Relaxed structures from a DFT study of interstitial H in amorphous InGaZnO4 of low density (4.75 g/cm³)

They can include metastable forms and reference structures, such as a clean host or a free molecule. Learned potentials proposed many of the starting structures, and made any amorphous part.

A periodic cell (24 Ga, 1 H, 24 In, 96 O and 24 Zn atoms, charge +1), relaxed in r2SCAN:
169
Lattice="13.9776 0 0 0 13.9776 0 0 0 13.9776" pbc="T T T"
Zn 8.548 12.653 0.024
O 2.108 1.339 0.146
In 5.817 4.068 0.066
O 13.166 0.323 0.238
O 13.25 10.273 0.208
O 10.492 12.655 0.215
Zn 3.937 0.544 0.322
O 12.781 3.046 0.267
In 0.516 4.412 0.253
O 2.296 5.691 0.531
O 10.683 5.297 0.645
O 10.222 9.611 0.759
Ga 10.629 7.768 0.857
Ga 8.875 5.58 0.962
O 8.773 7.403 0.953
In 11.596 11.061 1.167
O 7.55 11.519 1.18
In 5.26 7.489 1.33
Ga 12.836 1.619 1.519
Zn 10.808 3.602 1.513
O 6.289 9.213 1.499
In 8.341 9.48 1.508
O 3.364 8.326 1.631
In 0.803 12.051 1.625
Ga 2.027 7.048 1.718
O 0.279 7.627 1.802
O 4.221 11.406 1.916
O 4.64 0.685 2.025
O 5.768 3.634 2.101
Ga 5.989 11 2.06
Zn 1.902 1.308 2.173
O 0.207 4.657 2.327
O 1.35 10.193 2.308
O 12.84 12.458 2.26
O 2.048 13.418 2.436
O 2.89 2.971 2.463
O 11.319 7.271 2.512
Ga 3.14 9.988 2.512
O 11.539 2.338 2.687
O 8.684 4.826 2.665
O 0.145 1.7 2.753
Ga 4.641 2.358 2.839
Zn 3.823 13.13 3.034
In 13.085 6.309 3.122
O 5.585 6.443 3.104
O 12.011 10.071 3.124
Ga 1.881 4.25 3.288
Zn 6.811 4.76 3.27
O 2.374 6.125 3.3
Zn 0.011 9.318 3.469
O 8.975 9.641 3.491
O 6.23 10.92 3.909
Ga 12.583 11.694 3.92
In 13.123 2.923 4.115
Ga 4.04 6.074 4.119
In 10.835 8.635 4.105
In 9.931 5.133 4.318
O 3.522 9.798 4.269
O 12.053 4.833 4.472
O 5.066 2.127 4.579
O 13.234 7.799 4.616
Ga 7.728 10.226 4.693
O 0.043 10.973 4.728
O 11.232 12.583 4.735
O 0.937 3.751 4.774
O 3.585 4.479 4.886
O 4.127 13.02 4.898
O 9.761 7.04 4.961
Zn 6.296 7.161 5.143
O 6.659 5.166 5.202
Zn 11.562 0.238 5.448
In 4.655 11.117 5.406
O 4.42 7.117 5.537
Zn 5.207 3.701 5.621
Zn 3.169 8.493 5.631
Zn 4.917 0.566 5.702
O 12.758 1.618 5.697
O 9.245 3.731 5.659
O 7.237 8.718 5.711
O 8.309 11.643 5.735
Zn 10.205 11.475 5.899
Zn 2.039 4.617 6.068
O 10.438 9.533 6.058
O 6.797 0.477 6.224
Zn 12.401 4.929 6.448
Zn 0.378 10.474 6.458
In 8.967 8.04 6.62
O 1.516 8.609 6.571
In 13.654 7.519 6.735
Ga 7.317 12.786 6.766
Zn 10.069 2.592 6.908
In 7.717 4.468 6.922
O 0.355 5.476 6.934
O 3.99 9.732 7.054
O 5.843 11.739 7.09
O 10.662 0.744 7.196
O 5.924 3.482 7.471
O 11.823 6.478 7.489
O 11.726 3.572 7.621
O 8.611 6.168 7.589
O 13.101 9.35 7.554
O 4.496 1.261 7.687
O 10.718 11.857 7.745
In 12.618 1.651 7.814
O 2.646 4.361 7.891
O 1.451 11.084 7.914
In 6.794 1.447 8.073
Ga 2.454 9.469 8.092
Zn 4.009 3.12 8.196
In 11.169 9.826 8.197
O 8.529 2.84 8.298
O 8.102 13.518 8.298
Zn 4.858 10.941 8.399
Ga 9.914 13.394 8.357
Ga 0.946 4.542 8.497
Ga 10.251 6.402 8.466
O 9.868 8.244 8.568
O 0.177 2.827 8.825
O 13.431 0.095 8.942
Ga 4.136 0.718 9.436
O 1.479 8.61 9.405
Zn 13.949 9.84 9.412
O 2.673 13.592 9.379
Ga 2.147 11.857 9.469
O 3.527 10.642 9.622
In 1.152 1.115 9.687
O 11.184 2.297 9.74
O 10.265 4.986 9.673
Ga 9.491 3.283 9.817
In 12.281 4.203 9.765
O 0.026 5.37 9.851
O 12.196 10.491 9.884
O 5.906 0.84 9.965
O 3.106 2.205 9.985
In 12.454 12.545 10.052
O 10.52 13.504 10.067
H 11.308 1.661 10.479
O 0.65 11.589 10.471
Zn 1.991 8.112 11.139
O 8.776 2.474 11.285
Zn 9.496 0.429 11.433
Zn 0.912 5.502 11.553
O 2.668 6.435 11.63
O 1.065 1.035 11.698
O 11.787 4.166 11.83
In 6.324 0.795 12.012
O 12.662 12.461 12.115
O 11.29 1.037 12.173
In 2.808 2.345 12.193
O 0.875 9.044 12.353
O 4.316 0.697 12.472
O 1.393 3.856 12.458
In 0.231 11.041 12.455
O 8.048 13.695 12.474
O 4.154 3.867 12.815
Ga 11.535 2.712 12.89
Ga 3.439 5.571 13.045
Zn 11.805 5.722 12.983
Ga 8.457 3.033 13.062
O 13.772 6.076 13.118
Ga 11.759 13.56 13.219
Ga 0.871 0.224 13.294
O 6.793 2.315 13.315
O 11.625 7.616 13.338
O 1.301 12.442 13.597
O 7.853 4.698 13.701
O 5.089 6.122 13.833
In 13.607 8.172 13.772
O 9.99 2.65 13.951

A periodic cell (24 Ga, 1 H, 24 In, 96 O and 24 Zn atoms, charge +1), relaxed in HSE06:
169
Lattice="13.9776 0 0 0 13.9776 0 0 0 13.9776" pbc="T T T"
Zn 8.553 12.647 0.025
In 5.81 4.074 0.062
O 13.167 0.351 0.245
O 2.122 1.315 0.151
O 12.772 3.068 0.243
In 0.498 4.446 0.23
O 13.207 10.237 0.16
O 10.505 12.641 0.211
Zn 3.945 0.525 0.322
O 2.282 5.716 0.497
O 10.675 5.293 0.644
Ga 10.628 7.778 0.849
O 10.21 9.615 0.773
O 8.777 7.406 0.949
Ga 8.878 5.588 0.961
In 11.607 11.044 1.151
O 7.531 11.506 1.168
In 5.242 7.487 1.327
Ga 12.844 1.668 1.504
Zn 10.751 3.587 1.522
O 6.279 9.203 1.462
In 8.324 9.477 1.483
Ga 2.019 7.046 1.71
O 3.361 8.324 1.662
In 0.826 12.081 1.678
O 0.274 7.616 1.768
O 4.212 11.399 1.92
O 4.642 0.689 2.028
Ga 5.976 10.979 2.05
O 5.782 3.625 2.086
Zn 1.91 1.321 2.18
O 0.208 4.691 2.296
O 1.339 10.206 2.311
O 12.848 12.423 2.251
O 2.905 2.979 2.479
O 11.327 7.29 2.504
Ga 3.125 9.991 2.526
O 2.046 13.437 2.502
O 0.153 1.756 2.732
O 11.548 2.347 2.684
O 8.715 4.82 2.668
Ga 4.654 2.362 2.839
Zn 3.838 13.137 3.048
In 13.081 6.319 3.112
O 5.585 6.425 3.078
O 11.99 10.069 3.129
Ga 1.859 4.253 3.259
Zn 6.826 4.755 3.259
O 2.393 6.104 3.271
Zn -0.001 9.327 3.484
O 8.93 9.627 3.469
O 6.199 10.88 3.899
Ga 12.564 11.688 3.916
In 13.119 2.917 4.124
Ga 4.049 6.061 4.1
In 10.778 8.648 4.065
In 9.932 5.129 4.34
O 3.479 9.845 4.291
O 12.046 4.827 4.465
O 5.087 2.138 4.574
O 13.3 7.769 4.607
Ga 7.703 10.219 4.687
O 0.016 10.977 4.742
O 11.228 12.587 4.728
O 0.925 3.773 4.751
O 3.603 4.491 4.904
O 9.763 7.039 4.948
O 4.144 13.023 4.914
O 6.679 5.166 5.201
Zn 6.293 7.155 5.158
In 4.65 11.126 5.417
Zn 11.533 0.242 5.456
O 4.416 7.138 5.491
Zn 5.221 3.708 5.627
Zn 3.167 8.509 5.634
Zn 4.92 0.585 5.707
O 12.76 1.608 5.692
O 9.26 3.745 5.691
O 7.254 8.709 5.715
O 8.282 11.659 5.693
Zn 10.174 11.473 5.872
O 10.429 9.531 6.024
Zn 2.043 4.611 6.057
O 6.791 0.474 6.251
Zn 12.406 4.925 6.451
Zn 0.386 10.467 6.466
In 8.983 8.043 6.607
O 1.517 8.605 6.591
In 13.66 7.513 6.722
Ga 7.314 12.78 6.772
In 7.722 4.479 6.93
O 0.353 5.473 6.936
Zn 10.08 2.601 6.95
O 3.985 9.73 7.068
O 5.856 11.713 7.091
O 10.681 0.742 7.213
O 5.942 3.493 7.481
O 11.82 6.476 7.48
O 13.094 9.331 7.546
O 11.759 3.556 7.638
O 8.613 6.181 7.582
O 4.502 1.281 7.707
O 10.666 11.836 7.72
In 12.649 1.635 7.802
O 2.64 4.352 7.887
O 1.442 11.071 7.95
In 6.791 1.453 8.081
Ga 2.454 9.462 8.105
Zn 4.018 3.139 8.237
In 11.176 9.84 8.179
O 8.524 2.846 8.311
O 8.111 13.517 8.29
Zn 4.896 10.89 8.413
Ga 9.92 13.381 8.362
Ga 0.937 4.506 8.477
Ga 10.253 6.416 8.458
O 9.883 8.259 8.544
O 0.223 2.771 8.78
O 13.432 0.09 8.964
Ga 4.141 0.72 9.444
O 1.493 8.618 9.425
Zn 13.965 9.862 9.398
O 2.683 13.586 9.384
Ga 2.168 11.847 9.496
O 3.551 10.645 9.638
In 1.163 1.096 9.699
O 10.256 4.994 9.657
O 11.168 2.307 9.751
Ga 9.478 3.296 9.829
In 12.253 4.201 9.765
O 0.016 5.3 9.844
O 12.209 10.529 9.845
O 5.914 0.837 9.968
O 3.117 2.196 10.009
In 12.466 12.559 10.087
O 10.527 13.49 10.069
H 11.292 1.675 10.486
O 0.68 11.579 10.51
Zn 2.025 8.135 11.16
O 8.772 2.49 11.291
Zn 9.496 0.418 11.435
Zn 0.927 5.479 11.534
O 2.674 6.427 11.612
O 1.09 1.02 11.706
O 11.744 4.161 11.819
In 6.325 0.795 12.01
O 12.698 12.483 12.134
O 11.275 1.033 12.192
In 2.814 2.339 12.207
O 0.919 9.05 12.394
O 4.333 0.696 12.476
O 1.401 3.844 12.473
In 0.257 11.039 12.486
O 8.036 13.693 12.473
O 4.154 3.867 12.82
Ga 11.511 2.717 12.891
Ga 3.44 5.572 13.032
Zn 11.782 5.721 12.974
Ga 8.441 3.046 13.057
O 13.754 6.074 13.075
Ga 11.771 13.565 13.235
Ga 0.87 0.221 13.303
O 6.78 2.332 13.289
O 11.621 7.617 13.335
O 1.286 12.443 13.646
O 7.843 4.703 13.715
In 13.604 8.159 13.747
O 5.08 6.125 13.833
O 9.966 2.651 13.948

A periodic cell (24 Ga, 24 In, 96 O and 24 Zn atoms), relaxed in r2SCAN:
168
Lattice="13.9776 0 0 0 13.9776 0 0 0 13.9776" pbc="T T T"
In 5.835 4.069 0.056
O 2.157 1.332 0.15
In 0.524 4.411 0.224
O 13.273 10.256 0.23
O 13.244 0.298 0.302
Zn 4.011 0.579 0.299
O 12.801 3.033 0.255
O 10.513 12.617 0.289
O 2.31 5.692 0.516
O 10.697 5.342 0.67
O 10.241 9.58 0.76
Ga 10.635 7.73 0.857
Ga 8.874 5.568 0.963
O 8.771 7.395 0.952
O 7.558 11.519 1.133
In 11.614 11.021 1.198
In 5.266 7.482 1.328
Ga 12.883 1.639 1.534
Zn 10.879 3.617 1.472
O 6.295 9.211 1.467
In 8.351 9.479 1.479
O 3.371 8.321 1.624
In 0.815 12.063 1.645
Ga 2.035 7.037 1.714
O 0.292 7.628 1.811
O 4.23 11.406 1.9
O 4.65 0.697 2.026
Ga 6.003 11 2.026
O 5.765 3.644 2.095
Zn 1.919 1.306 2.175
O 0.223 4.676 2.286
O 1.364 10.196 2.309
O 12.853 12.438 2.281
O 2.892 2.978 2.473
O 11.347 7.278 2.513
Ga 3.152 9.986 2.501
O 2.045 13.423 2.486
O 11.565 2.349 2.68
O 8.663 4.831 2.661
O 0.174 1.73 2.79
Ga 4.642 2.372 2.842
Zn 3.838 13.133 3.021
In 13.095 6.29 3.126
O 5.576 6.444 3.106
O 12.027 10.059 3.147
Ga 1.847 4.244 3.274
Zn 6.805 4.763 3.279
O 2.379 6.114 3.295
Zn 0.028 9.301 3.465
O 8.978 9.649 3.467
O 6.234 10.909 3.877
Ga 12.605 11.682 3.941
Ga 4.035 6.065 4.128
In 10.826 8.624 4.092
In 13.096 2.861 4.201
In 9.928 5.112 4.308
O 3.536 9.792 4.259
O 12.048 4.82 4.443
O 5.069 2.134 4.579
O 13.265 7.786 4.612
Ga 7.728 10.219 4.672
O 0.076 10.961 4.73
O 0.903 3.784 4.768
O 11.269 12.569 4.772
O 3.576 4.479 4.909
O 9.723 7.031 4.914
O 4.15 13.021 4.885
Zn 6.296 7.162 5.146
O 6.642 5.17 5.21
In 4.669 11.114 5.386
O 4.417 7.126 5.534
Zn 11.612 0.191 5.555
Zn 5.198 3.704 5.636
O 9.196 3.701 5.609
Zn 3.163 8.5 5.63
Zn 4.917 0.573 5.706
O 7.246 8.719 5.702
O 8.3 11.653 5.695
O 12.764 1.595 5.812
Zn 10.191 11.452 5.88
O 10.444 9.515 6.038
Zn 2.018 4.623 6.071
O 6.801 0.482 6.217
Zn 12.401 4.955 6.428
Zn 0.382 10.484 6.47
In 8.985 8.027 6.605
O 1.517 8.618 6.581
In 13.646 7.535 6.733
Ga 7.322 12.789 6.75
Zn 10.062 2.595 6.868
In 7.718 4.462 6.922
O 0.348 5.493 6.939
O 3.986 9.74 7.049
O 5.853 11.729 7.067
O 10.601 0.716 7.217
O 11.791 6.537 7.407
O 5.909 3.492 7.479
O 11.68 3.608 7.536
O 8.627 6.163 7.566
O 13.102 9.368 7.561
O 4.491 1.26 7.674
O 10.654 11.82 7.728
O 2.618 4.351 7.895
O 1.451 11.091 7.933
In 12.46 1.666 8.003
In 6.808 1.453 8.069
Ga 2.457 9.477 8.098
Zn 3.999 3.124 8.191
In 11.168 9.831 8.213
O 8.517 2.846 8.269
O 8.072 13.495 8.304
Zn 4.86 10.957 8.382
Ga 9.886 13.355 8.383
Ga 0.91 4.527 8.494
Ga 10.266 6.401 8.464
O 9.866 8.248 8.565
O 0.164 2.817 8.834
O 13.432 0.066 8.967
Ga 4.142 0.725 9.428
O 1.484 8.627 9.417
Zn 13.956 9.871 9.418
O 2.68 13.598 9.373
Ga 2.157 11.866 9.485
O 3.545 10.654 9.619
In 1.14 1.114 9.679
O 10.266 5.028 9.688
O 11.201 2.336 9.754
Ga 9.576 3.238 9.765
In 12.258 4.16 9.812
O 13.969 5.367 9.845
O 5.913 0.85 9.95
O 12.206 10.517 9.889
O 3.112 2.208 9.976
In 12.454 12.573 10.129
O 10.501 13.413 10.083
O 0.679 11.585 10.506
Zn 1.993 8.103 11.142
O 8.762 2.491 11.249
Zn 9.633 0.561 11.38
Zn 0.913 5.492 11.526
O 2.679 6.421 11.608
O 1.12 1.002 11.7
O 11.819 4.187 11.877
In 6.403 0.807 11.982
In 2.834 2.337 12.178
O 12.691 12.434 12.186
O 11.322 0.967 12.301
O 1.409 3.847 12.436
O 0.916 9.037 12.384
O 8.14 13.741 12.444
O 4.381 0.715 12.455
In 0.272 11.03 12.488
Ga 11.563 2.679 12.843
O 4.17 3.866 12.808
Ga 8.478 3.059 13.02
Ga 3.448 5.567 13.031
Zn 11.815 5.737 12.982
O 13.796 6.086 13.106
Ga 0.917 0.211 13.306
O 6.82 2.326 13.311
O 11.64 7.623 13.335
Ga 11.8 13.522 13.323
O 1.352 12.43 13.622
O 7.859 4.72 13.678
O 5.099 6.124 13.819
In 13.623 8.165 13.783
O 10.012 2.717 13.915
Zn 8.581 12.674 13.961

A periodic cell (24 Ga, 1 H, 24 In, 96 O and 24 Zn atoms, charge -1), relaxed in r2SCAN:
169
Lattice="13.9776 0 0 0 13.9776 0 0 0 13.9776" pbc="T T T"
O 9.991 2.683 0.035
In 5.862 4.112 0.026
Zn 8.572 12.707 0.006
O 2.172 1.344 0.195
In 0.563 4.387 0.246
O 13.219 10.212 0.173
O 13.205 0.407 0.286
Zn 4.077 0.679 0.304
O 12.764 3.074 0.306
O 10.519 12.72 0.259
O 2.326 5.741 0.518
O 10.198 9.741 0.663
O 10.721 5.294 0.775
Ga 10.654 7.93 0.794
O 8.825 7.505 0.929
Ga 8.937 5.69 1.09
In 11.634 11.12 1.124
O 7.559 11.566 1.182
In 5.242 7.508 1.337
O 6.283 9.244 1.438
In 8.344 9.539 1.487
Ga 12.878 1.7 1.618
Zn 10.853 3.565 1.578
O 3.352 8.35 1.669
In 0.885 12.187 1.724
Ga 2.022 7.041 1.752
O 0.288 7.678 1.808
O 4.228 11.468 1.904
O 4.682 0.752 2.039
Ga 5.988 11.026 2.022
O 5.763 3.649 2.054
Zn 1.906 1.353 2.224
O 1.367 10.265 2.247
O 0.263 4.73 2.263
O 12.887 12.472 2.259
O 11.355 7.394 2.422
O 2.882 3.013 2.53
Ga 3.147 10.04 2.491
O 2.087 13.495 2.646
O 11.554 2.318 2.807
O 8.628 4.972 2.751
O 0.169 1.804 2.868
Ga 4.646 2.418 2.872
In 13.029 6.276 3.048
O 5.503 6.446 3.094
O 12.017 10.069 3.056
Zn 3.916 13.225 3.074
Ga 1.777 4.236 3.341
Zn 6.764 4.753 3.277
O 2.323 6.139 3.344
Zn 0.002 9.302 3.311
O 8.99 9.599 3.474
O 6.233 10.878 3.867
Ga 12.588 11.661 3.889
Ga 3.989 6.049 4.149
In 10.877 8.619 4.086
In 9.949 5.058 4.345
O 3.507 9.922 4.261
O 12.048 4.922 4.382
In 13.02 2.656 4.516
O 13.257 7.809 4.534
O 5.174 2.18 4.581
Ga 7.727 10.194 4.656
O 0.033 10.914 4.702
O 11.193 12.506 4.657
O 0.81 3.771 4.827
O 3.481 4.463 4.909
O 4.346 13.128 4.911
O 9.964 6.975 5.044
O 6.544 5.178 5.17
Zn 6.269 7.131 5.159
In 4.702 11.191 5.385
O 9.02 3.657 5.484
O 4.392 7.12 5.547
Zn 3.265 8.58 5.59
O 8.297 11.653 5.648
Zn 5.076 3.705 5.709
O 7.251 8.684 5.664
Zn 11.805 13.903 5.661
Zn 10.18 11.405 5.829
Zn 4.931 0.727 5.87
O 13.258 1.008 5.871
O 10.436 9.484 6.034
Zn 1.958 4.485 6.135
O 11.819 3.132 6.386
Zn 12.286 4.981 6.432
Zn 0.36 10.491 6.448
In 13.883 7.541 6.535
O 1.608 8.708 6.52
O 6.778 0.502 6.559
Zn 9.97 2.446 6.604
In 8.976 7.978 6.569
Ga 7.35 12.751 6.772
In 7.576 4.39 6.86
O 0.2 5.539 6.94
O 4 9.811 7.046
O 10.634 0.63 7.148
O 5.914 11.668 7.083
O 4.061 1.431 7.499
O 5.718 3.706 7.534
O 8.413 6.16 7.514
O 13.118 9.187 7.501
O 10.879 11.754 7.609
In 12.534 1.687 7.845
O 2.522 4.527 7.949
O 8.547 2.865 8.03
O 1.344 11.067 7.972
O 11.603 5.773 8.065
Ga 2.486 9.531 8.095
Zn 3.944 3.288 8.245
In 11.214 9.739 8.164
O 8.253 13.195 8.335
Ga 10.075 13.231 8.332
Zn 4.863 11.014 8.402
In 7.285 1.181 8.479
Ga 0.803 4.606 8.532
O 9.886 8.145 8.503
Ga 9.898 6.257 8.613
O 0.161 2.858 8.679
O 13.418 0.13 9.021
Ga 4.051 0.795 9.207
O 11.204 2.669 9.322
O 2.595 13.65 9.327
O 1.54 8.598 9.377
Zn 0.013 9.789 9.399
Ga 2.1 11.929 9.469
O 3.499 10.718 9.583
In 1.109 1.221 9.669
Ga 9.419 3.097 9.7
O 5.766 0.648 9.842
In 11.998 4.527 9.846
O 12.264 10.455 9.824
O 9.782 4.965 9.908
O 13.923 5.399 9.928
O 3.1 2.268 9.968
O 10.627 13.284 10.049
In 12.586 12.525 10.13
O 8.384 1.639 10.342
O 0.678 11.576 10.546
Zn 1.997 8.098 11.129
Zn 9.565 0.327 11.286
H 9.182 3.635 11.615
Zn 0.909 5.464 11.566
O 2.664 6.42 11.608
O 1.177 1.004 11.699
In 6.497 0.923 11.827
O 11.807 4.218 11.911
O 11.227 1.046 12.196
In 2.887 2.349 12.159
O 12.714 12.483 12.213
O 0.945 9.056 12.372
O 8.088 13.676 12.44
O 4.495 0.863 12.49
O 1.412 3.818 12.457
In 0.296 11.06 12.546
O 4.167 3.915 12.823
Ga 11.512 2.713 12.897
O 6.937 2.537 13.039
Ga 8.586 3.345 13.032
Ga 3.466 5.618 13.042
Zn 11.81 5.707 13.117
O 13.793 6.071 13.152
Ga 0.904 0.279 13.325
O 11.64 7.626 13.3
Ga 11.783 13.637 13.259
In 13.64 8.152 13.748
O 1.333 12.492 13.677
O 5.113 6.19 13.789
O 7.853 4.847 13.88

A periodic cell (24 Ga, 1 H, 24 In, 96 O and 24 Zn atoms, charge -1), relaxed in HSE06:
169
Lattice="13.9776 0 0 0 13.9776 0 0 0 13.9776" pbc="T T T"
O 9.957 2.696 0.015
In 5.845 4.11 0.027
Zn 8.579 12.698 0.01
O 13.193 10.196 0.134
O 2.164 1.325 0.205
In 0.537 4.423 0.234
O 10.534 12.696 0.25
O 13.197 0.427 0.293
Zn 4.044 0.641 0.328
O 12.748 3.091 0.288
O 2.305 5.768 0.488
O 10.195 9.729 0.685
O 10.701 5.299 0.759
Ga 10.652 7.917 0.795
O 8.824 7.503 0.936
Ga 8.924 5.69 1.078
In 11.643 11.098 1.115
O 7.547 11.55 1.173
In 5.225 7.512 1.317
O 6.277 9.235 1.419
In 8.332 9.534 1.466
Ga 12.87 1.739 1.607
Zn 10.792 3.555 1.572
Ga 2.01 7.051 1.736
O 3.351 8.354 1.69
O 0.278 7.675 1.775
In 0.9 12.193 1.751
O 4.228 11.46 1.913
O 5.764 3.633 2.044
Ga 5.982 11.01 2.02
O 4.687 0.747 2.054
Zn 1.897 1.357 2.238
O 0.262 4.75 2.248
O 12.898 12.432 2.248
O 1.367 10.272 2.259
O 11.362 7.398 2.425
Ga 3.144 10.044 2.509
O 2.886 3.007 2.551
O 8.656 4.939 2.734
O 2.091 13.498 2.665
O 11.555 2.337 2.803
O 0.157 1.82 2.857
Ga 4.652 2.413 2.881
O 5.499 6.427 3.046
In 13.031 6.282 3.057
O 12.004 10.06 3.063
Zn 3.92 13.232 3.103
Ga 1.772 4.243 3.326
Zn 6.778 4.751 3.253
O 2.329 6.134 3.311
Zn 13.975 9.302 3.323
O 8.954 9.603 3.453
O 6.215 10.864 3.866
Ga 12.581 11.651 3.885
In 10.816 8.632 4.047
Ga 3.995 6.057 4.107
In 9.938 5.077 4.35
O 3.491 9.961 4.282
O 12.024 4.954 4.385
In 13.033 2.638 4.518
O 13.336 7.781 4.528
O 5.178 2.197 4.593
Ga 7.711 10.194 4.654
O 0.017 10.916 4.715
O 11.196 12.501 4.651
O 0.8 3.785 4.81
O 3.48 4.49 4.891
O 4.354 13.133 4.942
O 9.914 6.998 5.006
O 6.574 5.189 5.147
Zn 6.274 7.129 5.175
In 4.706 11.204 5.4
O 9.044 3.7 5.525
O 4.395 7.139 5.491
Zn 3.278 8.599 5.6
O 8.291 11.659 5.628
Zn 5.08 3.748 5.691
O 7.265 8.687 5.671
Zn 11.768 13.906 5.668
Zn 10.172 11.396 5.814
Zn 4.954 0.745 5.892
O 13.249 0.988 5.856
O 10.44 9.475 6.011
Zn 1.965 4.487 6.118
O 11.846 3.114 6.372
Zn 12.289 4.971 6.431
In 13.918 7.542 6.525
O 1.627 8.71 6.543
Zn 0.383 10.489 6.455
O 6.793 0.486 6.603
Zn 9.986 2.466 6.634
In 8.985 7.987 6.567
Ga 7.359 12.735 6.781
In 7.57 4.407 6.868
O 0.191 5.546 6.946
O 4.015 9.804 7.066
O 5.93 11.647 7.086
O 10.643 0.623 7.172
O 4.111 1.455 7.542
O 5.691 3.823 7.519
O 8.409 6.178 7.512
O 13.128 9.168 7.493
O 10.859 11.731 7.598
In 12.564 1.671 7.831
O 2.51 4.513 7.938
O 8.512 2.855 8.027
O 1.365 11.066 7.99
O 11.581 5.76 8.064
Ga 2.504 9.532 8.114
In 11.234 9.736 8.151
Zn 3.962 3.314 8.269
O 8.271 13.165 8.343
Ga 10.092 13.209 8.345
Zn 4.91 10.964 8.423
In 7.318 1.135 8.518
Ga 0.796 4.573 8.514
O 9.9 8.155 8.489
O 0.201 2.809 8.644
Ga 9.888 6.265 8.612
O 13.424 0.124 9.04
Ga 4.066 0.808 9.238
O 11.208 2.693 9.269
O 2.615 13.65 9.339
O 1.563 8.608 9.396
Zn 0.034 9.8 9.389
Ga 2.125 11.927 9.489
O 3.525 10.723 9.599
In 1.12 1.203 9.683
Ga 9.422 3.097 9.669
In 11.973 4.536 9.839
O 12.282 10.471 9.796
O 5.784 0.655 9.876
O 9.762 4.962 9.894
O 13.913 5.335 9.918
O 3.106 2.262 10
In 12.6 12.524 10.148
O 10.64 13.259 10.059
O 8.43 1.639 10.335
O 0.702 11.572 10.565
Zn 2.029 8.116 11.15
Zn 9.563 0.312 11.291
Zn 0.914 5.442 11.55
H 9.145 3.695 11.603
O 2.662 6.411 11.594
O 1.18 1.004 11.71
In 6.473 0.902 11.87
O 11.768 4.212 11.892
O 11.211 1.04 12.222
In 2.882 2.343 12.18
O 12.748 12.504 12.218
O 0.967 9.062 12.398
O 8.067 13.664 12.443
O 4.486 0.849 12.518
O 1.418 3.815 12.484
In 0.314 11.06 12.56
O 4.159 3.909 12.834
Ga 11.486 2.719 12.896
O 6.917 2.546 13.021
Ga 8.556 3.367 13.009
Ga 3.457 5.612 13.03
Zn 11.786 5.707 13.1
O 13.771 6.072 13.116
Ga 0.891 0.276 13.332
O 11.633 7.629 13.299
Ga 11.793 13.635 13.268
In 13.631 8.146 13.726
O 1.318 12.492 13.705
O 5.096 6.191 13.783
O 7.823 4.853 13.884
